Relaxed structures: Pnma NiGe(001) on P63/mmc SrCuAs(10-10)

6 cells of NiGe(001) on 3 of SrCuAs(10-10), with [1-20] along [0001]; the film is strained by +4.2% and −4.8% in the plane and +1.1% along its normal. The learned potential PET-MAD placed the film on the substrate, for up to three pairs of terminations. DFT then relaxed up to 6 Å on each side of the interface, with the rest of the substrate held and the rest of the film rigid, and the same atoms of each slab alone.

The strained slab of Pnma NiGe(001) alone (48 Ge and 48 Ni atoms), relaxed in r2SCAN+rVV10:
96
Lattice="0 8.5123 0 -12.7259 0 0 0 0 24" pbc="T T F"
Ge -8.564 1.759 6.676
Ge -4.332 4.588 6.683
Ge -0.097 7.42 6.688
Ge -2.702 1.434 6.813
Ge -11.182 4.269 6.83
Ge -6.937 7.111 6.821
Ni -6.504 0.785 7.494
Ni -0.394 1.094 7.451
Ni -2.26 3.616 7.496
Ni -8.874 3.938 7.454
Ni -10.745 6.455 7.499
Ni -4.629 6.771 7.453
Ni -10.637 2.226 7.86
Ni -4.598 2.615 7.89
Ni -6.404 5.075 7.878
Ni -0.351 5.445 7.895
Ni -2.17 7.913 7.879
Ni -8.846 8.297 7.879
Ge -11.118 0.066 8.499
Ge -4.453 0.28 8.462
Ge -6.874 2.906 8.506
Ge -0.209 3.109 8.466
Ge -2.629 5.739 8.501
Ge -8.691 5.96 8.462
Ge -7.428 0.42 9.642
Ge -1.021 0.43 9.641
Ge -9.51 3.263 9.637
Ge -3.182 3.26 9.646
Ge -5.261 6.105 9.641
Ge -11.664 6.101 9.651
Ni -9.72 1.009 10.248
Ni -5.477 3.848 10.248
Ni -1.236 6.685 10.247
Ni -3.301 1.014 10.322
Ni -11.787 3.856 10.323
Ni -7.541 6.687 10.325
Ni -7.563 2.428 10.837
Ni -1.194 2.448 10.823
Ni -9.677 5.283 10.82
Ni -3.32 5.266 10.839
Ni -11.805 8.107 10.84
Ni -5.438 8.124 10.822
Ge -11.592 1.856 11.508
Ge -5.236 1.878 11.502
Ge -7.351 4.69 11.509
Ge -0.995 4.716 11.504
Ge -3.11 7.529 11.508
Ge -9.477 7.551 11.502
Ge -8.869 1.559 12.549
Ge -2.506 1.559 12.549
Ge -10.99 4.397 12.549
Ge -4.627 4.397 12.549
Ge -6.748 7.234 12.549
Ge -0.385 7.234 12.549
Ni -6.545 0.992 13.208
Ni -0.182 0.992 13.208
Ni -8.666 3.83 13.208
Ni -2.303 3.83 13.208
Ni -10.787 6.667 13.208
Ni -4.424 6.667 13.208
Ni -10.773 2.417 13.789
Ni -4.41 2.417 13.789
Ni -6.531 5.255 13.789
Ni -0.168 5.255 13.789
Ni -8.652 8.092 13.789
Ni -2.289 8.092 13.789
Ge -10.964 0.162 14.404
Ge -4.601 0.162 14.404
Ge -6.722 2.999 14.404
Ge -0.359 2.999 14.404
Ge -8.843 5.837 14.404
Ge -2.48 5.837 14.404
Ge -7.354 0.477 15.513
Ge -0.991 0.477 15.513
Ge -9.475 3.314 15.513
Ge -3.112 3.314 15.513
Ge -11.596 6.152 15.513
Ge -5.233 6.152 15.513
Ni -9.654 1.057 16.072
Ni -3.291 1.057 16.072
Ni -11.775 3.894 16.072
Ni -5.412 3.894 16.072
Ni -7.533 6.732 16.072
Ni -1.17 6.732 16.072
Ni -7.513 2.503 16.579
Ni -1.15 2.503 16.579
Ni -9.634 5.341 16.579
Ni -3.271 5.341 16.579
Ni -11.755 8.178 16.579
Ni -5.392 8.178 16.579
Ge -11.614 1.89 17.14
Ge -5.251 1.89 17.14
Ge -7.372 4.727 17.14
Ge -1.009 4.727 17.14
Ge -9.493 7.565 17.14
Ge -3.13 7.565 17.14
